Relaxed structures from a DFT study of atomic O adsorbed on Ru/Si-terminated CsCl-type RuSi(110)

They can include metastable forms and reference structures, such as a clean host or a free molecule. Learned potentials proposed many of the starting structures, and made any amorphous part.

A slab (ORu32Si32), relaxed in rev-vdW-DF2 with the first 32 atoms held:
65
Lattice="10.1525 0 0 -3.3842 9.5719 0 0 0 20" pbc="T T F"
Ru 0.846 1.196 6
Si 3.384 1.196 6
Ru 5.922 1.196 6
Si 8.46 1.196 6
Si 0 3.59 6
Ru 2.538 3.59 6
Si 5.076 3.59 6
Ru 7.614 3.59 6
Ru -0.846 5.982 6
Si 1.692 5.982 6
Ru 4.23 5.982 6
Si 6.768 5.982 6
Si -1.692 8.375 6
Ru 0.846 8.375 6
Si 3.384 8.375 6
Ru 5.922 8.375 6
Si 0 0 8.072
Ru 2.538 0 8.072
Si 5.076 0 8.072
Ru 7.614 0 8.072
Ru -0.846 2.393 8.072
Si 1.692 2.393 8.072
Ru 4.23 2.393 8.072
Si 6.768 2.393 8.072
Si -1.692 4.786 8.072
Ru 0.846 4.786 8.072
Si 3.384 4.786 8.072
Ru 5.922 4.786 8.072
Ru -2.538 7.179 8.072
Si 0 7.179 8.072
Ru 2.538 7.179 8.072
Si 5.076 7.179 8.072
Ru 0.824 1.207 10.082
Ru 5.918 1.188 10.086
Ru 2.543 3.577 10.087
Ru 7.62 3.595 10.086
Ru -0.827 5.988 10.144
Ru 4.244 5.981 10.087
Ru 0.846 8.355 10.145
Ru 5.905 8.392 10.082
Si 3.383 1.199 10.161
Si 8.456 1.2 10.177
Si 0.009 3.591 10.184
Si 5.087 3.582 10.178
Si 1.706 5.973 10.16
Si 6.766 5.983 10.162
Si -1.725 8.399 10.174
Si 3.386 8.367 10.184
Ru 7.594 0.003 12.126
Ru 2.51 0.079 12.119
Ru 4.24 2.363 12.125
Ru 9.297 2.412 12.127
Ru 0.958 4.747 12.143
Ru 5.955 4.788 12.125
Ru 2.613 7.087 12.143
Ru 7.532 7.18 12.119
Si 10.141 0.008 12.241
Si 6.765 2.396 12.22
Si 3.489 4.712 12.217
Si 1.691 2.439 12.329
Si -1.659 4.798 12.258
Si 5.034 7.165 12.329
Si -0.261 7.365 12.312
Si 1.692 9.537 12.258
O 0.844 6.583 13.275

A slab (ORu32Si32), relaxed in rev-vdW-DF2 with the first 32 atoms held:
65
Lattice="10.1525 0 0 -3.3842 9.5719 0 0 0 20" pbc="T T F"
Ru 0.846 1.196 6
Si 3.384 1.196 6
Ru 5.922 1.196 6
Si 8.46 1.196 6
Si 0 3.59 6
Ru 2.538 3.59 6
Si 5.076 3.59 6
Ru 7.614 3.59 6
Ru -0.846 5.982 6
Si 1.692 5.982 6
Ru 4.23 5.982 6
Si 6.768 5.982 6
Si -1.692 8.375 6
Ru 0.846 8.375 6
Si 3.384 8.375 6
Ru 5.922 8.375 6
Si 0 0 8.072
Ru 2.538 0 8.072
Si 5.076 0 8.072
Ru 7.614 0 8.072
Ru -0.846 2.393 8.072
Si 1.692 2.393 8.072
Ru 4.23 2.393 8.072
Si 6.768 2.393 8.072
Si -1.692 4.786 8.072
Ru 0.846 4.786 8.072
Si 3.384 4.786 8.072
Ru 5.922 4.786 8.072
Ru -2.538 7.179 8.072
Si 0 7.179 8.072
Ru 2.538 7.179 8.072
Si 5.076 7.179 8.072
Ru 5.922 1.197 10.111
Ru 2.54 3.595 10.056
Ru 7.603 3.598 10.055
Ru -0.846 5.983 10.111
Ru 4.232 5.981 10.093
Ru 0.859 8.367 10.067
Ru 5.918 8.372 10.056
Ru 0.848 1.195 10.174
Si 3.39 1.193 10.182
Si 8.458 1.195 10.18
Si 0 3.592 10.18
Si 5.07 3.592 10.176
Si 1.698 5.976 10.176
Si 6.764 5.988 10.176
Si -1.687 8.371 10.182
Si 3.392 8.372 10.176
Ru 4.175 2.414 12.127
Ru 9.171 2.488 12.112
Ru 0.878 4.744 12.134
Ru 5.932 4.779 12.118
Ru 2.537 7.18 12.12
Ru 7.576 7.224 12.127
Ru -0.727 9.488 12.114
Ru 4.28 9.556 12.134
Si 5.128 0.013 12.268
Si 6.699 2.368 12.283
Si 3.404 4.812 12.268
Si -1.691 4.859 12.283
Si 0.005 7.126 12.268
Si 5.059 7.152 12.268
Si 0.039 0.07 12.353
Si 1.638 2.332 12.352
O 1.041 1.058 13.449
